Relaxed structures: amorphous Hf84La16 oxynitride with 19% N

A learned potential made each cell by melting and quenching, and DFT then relaxed it at 0 K.

A cell of the glass, with its volume free (Hf30La6N12O51), relaxed in r2SCAN+rVV10:
99
Lattice="10.9713 0 0 0 10.9713 0 0 0 10.9713" pbc="T T T"
O 5.196 2.269 0.289
O 0.034 4.704 0.346
O 5.827 10.112 0.321
O 6.361 6.994 0.452
O 3.041 5.751 0.68
O 2.24 2.909 0.892
O 10.969 10.551 0.945
O 2.98 0.118 0.95
O 7.613 2.001 1.019
Hf 9.277 3.6 1.034
O 3.891 8.099 0.958
Hf 9.304 0.653 1.16
O 7.419 4.577 1.262
Hf 10.505 6.646 1.561
Hf 4.926 6.463 1.711
Hf 4.347 9.828 1.657
O 4.767 4.459 1.785
Hf 6.056 2.965 2.065
Hf 2.757 4.458 2.284
N 10.042 2.178 2.528
O 9.714 4.974 2.536
O 0.264 8.207 2.592
O 8.846 7.423 2.655
La 1.416 0.663 2.759
O 1.123 5.658 2.884
O 8.293 10.843 2.949
O 4.854 1.773 3.13
O 3.513 6.52 3.182
O 2.699 9.405 3.202
O 5.299 9.727 3.436
O 1.92 2.983 3.48
O 6.061 6.445 3.493
Hf 8.046 5.645 3.623
O 6.837 3.832 3.727
Hf 1.834 7.58 3.686
Hf 0.088 3.941 4.101
Hf 9.694 8.576 4.182
O 10.661 10.524 4.219
Hf 9.528 1.215 4.286
O 3.84 4.401 4.267
Hf 6.891 10.536 4.499
O 2.771 0.613 4.766
Hf 3.724 2.458 4.754
N 9.086 4.098 4.818
Hf 4.629 6.12 4.996
Hf 3.735 9.816 5.027
O 0.12 2.103 5.139
O 0.407 7.959 5.112
N 8.698 6.797 5.252
O 3.255 7.783 5.304
N 7.744 1.25 5.426
N 8.268 9.493 5.608
Hf 7.261 3.337 5.652
N 0.67 4.98 5.842
O 5.364 2.407 5.859
O 5.422 10.382 5.988
O 6.082 4.977 6.201
Hf 9.697 5.335 6.437
O 5.841 7.511 6.505
O 2.727 2.728 6.603
O 2.738 9.926 6.837
La 1.191 0.866 6.937
O 3.674 5.479 6.901
Hf 7.882 7.841 6.911
Hf 8.082 0.212 7.261
O 8.424 3.949 7.308
La 1.151 8.069 7.299
Hf 1.938 4.538 7.44
O 9.793 1.157 7.547
Hf 5.376 6.105 7.937
N 9.709 6.916 7.896
La 4.876 2.787 8.024
O 7.352 9.508 8.229
La 4.594 9.573 8.294
O 0.087 9.854 8.375
O 0.058 3.919 8.52
N 7.312 1.636 8.593
Hf 9.107 2.669 8.766
N 1.548 6.169 8.756
O 7.129 6.857 8.78
O 4.251 7.295 9.058
N 4.682 0.721 9.228
O 2.795 3.404 9.214
O 5.786 4.632 9.293
Hf 10.549 5.956 9.523
N 1.548 1.118 9.565
O 2.446 9.097 9.659
O 8.821 4.378 9.935
Hf 0.911 10.279 10.095
Hf 0.933 3.074 10.263
Hf 2.59 7.128 10.287
Hf 6.487 0.919 10.399
Hf 7.228 5.472 10.386
La 7.767 8.623 10.465
Hf 3.368 1.57 10.559
N 10.038 2.142 10.649
O 8.289 10.793 10.633
O 9.088 6.69 10.945
O 0.571 7.373 10.883

A cell of the glass, with its volume free (Hf30La6N12O51), relaxed in r2SCAN+rVV10:
99
Lattice="10.8499 0 0 0 10.8499 0 0 0 10.8499" pbc="T T T"
N 7.086 3.045 0.097
Hf 1.396 2.467 0.564
O 10.56 6.335 0.561
N 6.656 8.599 0.568
O 8.784 0.185 0.705
La 9.149 4.345 0.819
Hf 5.798 4.428 0.816
O 0.509 0.449 0.92
La 2.189 6.676 0.931
O 3.44 9.385 0.888
Hf 7.093 1.276 1.043
N 7.138 5.998 1.024
O 0.857 8.816 1.024
O 5.291 0.428 1.448
O 2.682 1.194 1.528
La 9.551 8.079 1.842
O 4.407 3.348 1.928
O 4.477 6.047 1.966
O 0.138 2.864 2.142
Hf 6.041 7.447 2.124
Hf 2.013 10.071 2.128
O 8.37 2.263 2.315
Hf 9.955 0.939 2.41
Hf 4.209 1.505 2.706
O 1.422 5.335 2.886
O 9.424 5.223 3.019
O 2.38 8.098 3.226
O 8.654 10.39 3.201
O 7.696 7.799 3.346
O 5.405 9.034 3.263
N 6.61 4.166 3.355
O 0.575 10.804 3.446
Hf 4.642 4.77 3.593
O 6.206 1.124 3.793
O 3.15 0.054 3.892
Hf 10.725 3.892 4.015
Hf 7.012 9.854 4.105
Hf 7.672 2.722 4.207
Hf 7.763 5.817 4.19
O 10.574 7.654 4.152
O 9.72 1.987 4.376
O 1.532 2.553 4.409
O 4.176 2.789 4.441
Hf 1.429 6.621 4.383
N 5.675 6.297 4.63
La 3.852 8.771 4.935
Hf 1.315 0.695 5.245
O 3.364 5.216 5.16
O 8.75 4.223 5.255
N 0.779 4.945 5.606
O 5.543 10.356 5.639
Hf 5.072 1.505 5.694
O 8.409 6.735 5.839
Hf 2.556 3.451 5.904
Hf 9.772 8.338 5.861
O 7.967 9.44 5.854
O 10.83 10.121 5.966
O 6.916 2.163 6.084
O 2.126 7.552 6.19
N 3.099 1.145 6.457
La 9.146 0.878 6.64
Hf 5.096 5.741 6.552
O 0.474 1.858 6.759
O 4.536 3.636 6.944
O 4.905 7.806 7.007
Hf 8.913 5.285 7.242
O 6.839 5.096 7.28
Hf 1.305 5.921 7.415
N 10.388 7.222 7.395
Hf 6.252 9.445 7.438
O 1.971 3.796 7.834
O 8.986 3.112 7.85
O 3.41 5.938 7.937
O 7.352 0.229 7.953
Hf 3.111 0.657 8.435
Hf 0.081 2.981 8.505
Hf 3.331 8.091 8.494
La 6.66 2.894 8.597
N 10.674 4.991 8.558
N 4.532 9.997 8.596
N 7.314 8.465 8.776
O 1.945 9.731 8.808
O 9.878 0.184 8.89
Hf 3.629 4.113 9.101
O 4.244 2.17 9.165
O 8.393 5.975 9.286
O 1.604 7.121 9.348
Hf 10.261 6.885 9.45
O 1.524 1.4 9.559
Hf 8.186 10.106 9.679
N 5.35 4.989 9.773
Hf 6.624 6.886 9.965
O 4.535 7.671 9.988
Hf 0.452 10.234 10.049
O 6.544 0.352 10.196
O 9.787 8.786 10.194
O 10.498 2.857 10.452
O 2.386 4.114 10.703
Hf 5.108 9.758 10.714

A cell of the glass, with its volume free (Hf32La5N13O52), relaxed in r2SCAN+rVV10:
102
Lattice="11.0016 0 0 0 11.0016 0 0 0 11.0016" pbc="T T T"
O 4.525 5.718 0
Hf 8.987 5.669 0.037
O 5.632 9.101 0.125
O 5 1.028 0.601
Hf 2.685 4.875 0.566
N 1.834 1.033 0.72
O 6.172 3.724 0.686
O 10.011 10.847 0.874
O 7.938 8.46 1.146
La 10.701 2.497 1.161
O 10.191 6.912 1.312
Hf 6.715 1.917 1.427
Hf 6.05 5.582 1.4
O 2.264 7.75 1.393
Hf 3.488 1.969 1.483
O 0.854 4.694 1.63
La 1.377 10.107 1.79
O 8.001 5.657 2.039
Hf 6.059 9.08 2.075
O 5.038 7.213 2.282
O 6.904 10.931 2.369
O 3.155 3.943 2.479
N 8.591 2.038 2.59
Hf 9.011 0.04 2.72
Hf 8.844 7.377 2.728
O 5.265 2.173 2.975
O 4.353 9.599 3.058
O 2.927 1.059 3.347
O 5.66 4.855 3.266
N 0.038 0.154 3.45
Hf 3.272 7.852 3.38
O 0.112 2.818 3.46
O 7.258 8.422 3.603
Hf 1.154 4.597 3.702
O 10.024 8.377 4.028
O 1.768 9.077 4.012
Hf 4.305 3.529 4.153
O 2.021 6.336 4.283
Hf 1.353 1.525 4.402
Hf 9.045 2.931 4.447
La 5.25 0.237 4.617
O 8.754 10.472 4.647
O 8.524 6.508 4.65
O 10.366 4.679 4.752
Hf 6.604 5.695 4.826
N 2.312 3.394 5.041
Hf 0.094 9.757 5.017
O 7.337 1.743 5.293
O 3.951 7.662 5.299
Hf 8.193 8.462 5.51
N 7.803 4.242 5.643
O 9.949 1.739 5.749
O 5.113 4.632 5.737
O 4.664 2.205 5.777
O 6.461 7.324 5.938
O 1.253 0.472 6.123
O 6.814 9.865 6.232
Hf 2.208 7.01 6.322
Hf 9.457 5.43 6.413
Hf 8.263 0.36 6.529
O 4.195 10.241 6.531
Hf 6.383 3.115 6.723
O 1.089 8.848 6.718
O 9.652 9.541 6.671
N 0.267 6.388 6.992
Hf 5.178 8.425 6.983
Hf 3.182 3.293 7.073
O 8.726 7.199 7.176
O 2.629 5.311 7.297
Hf 10.969 1.845 7.529
Hf 2.492 10.237 7.639
O 9.984 3.831 7.749
O 6.92 1.475 7.823
O 3.213 8.199 7.777
O 3.372 1.339 8.139
Hf 10.415 8.037 8.068
N 1.49 3.101 8.22
O 4.861 3.625 8.175
N 9.32 0.841 8.261
O 5.22 6.678 8.365
O 7.307 4.033 8.495
Hf 0.823 5.072 8.506
O 0.916 0.251 8.596
O 6.023 9.161 8.692
La 5.36 0.407 9.35
Hf 8.495 2.535 9.266
Hf 5.697 5.094 9.328
O 8.903 9.21 9.372
O 3.28 10.232 9.526
N 10.251 6.35 9.579
Hf 2.05 1.687 9.722
N 0.521 8.929 9.81
Hf 10.285 10.681 9.84
O 10.77 1.94 9.905
N 1.936 5.991 10.022
La 3.716 7.965 10.07
Hf 7.267 8.345 10.13
N 7.126 6.303 10.482
O 7.521 1.412 10.605
N 3.092 3.16 10.776
O 9.103 3.741 10.837
Hf 0.611 7.263 10.923
